Relaxed structures from a DFT study of gaseous Te(vinyl); name: vinyltellurium

They can include metastable forms and fragments. An ion may have rearranged or come apart. Learned potentials proposed many of the starting structures.

The neutral form of Te(vinyl) (2 C, 3 H and 1 Te atoms, doublet), relaxed in ωB97X-D3(BJ):
6
pbc="F F F"
Te 0.851 -0.062 2.17
C -0.33 -0.396 -0.566
C 0.233 0.477 0.271
H -0.648 -0.095 -1.561
H -0.489 -1.431 -0.283
H 0.382 1.508 -0.031

The cation of Te(vinyl) (2 C, 3 H and 1 Te atoms, charge +1, triplet), relaxed in ωB97X-D3(BJ):
6
pbc="F F F"
Te 0.859 -0.083 2.12
C -0.335 -0.401 -0.558
C 0.238 0.485 0.274
H -0.662 -0.086 -1.545
H -0.494 -1.442 -0.299
H 0.395 1.526 0.008

The anion of Te(vinyl) (2 C, 3 H and 1 Te atoms, charge -1, singlet), relaxed in ωB97X-D3(BJ):
6
pbc="F F F"
Te 0.666 -0.701 -2.202
C -0.309 0.555 0.459
C 0.234 -0.497 -0.158
H -0.491 0.552 1.534
H -0.59 1.45 -0.09
H 0.49 -1.36 0.457
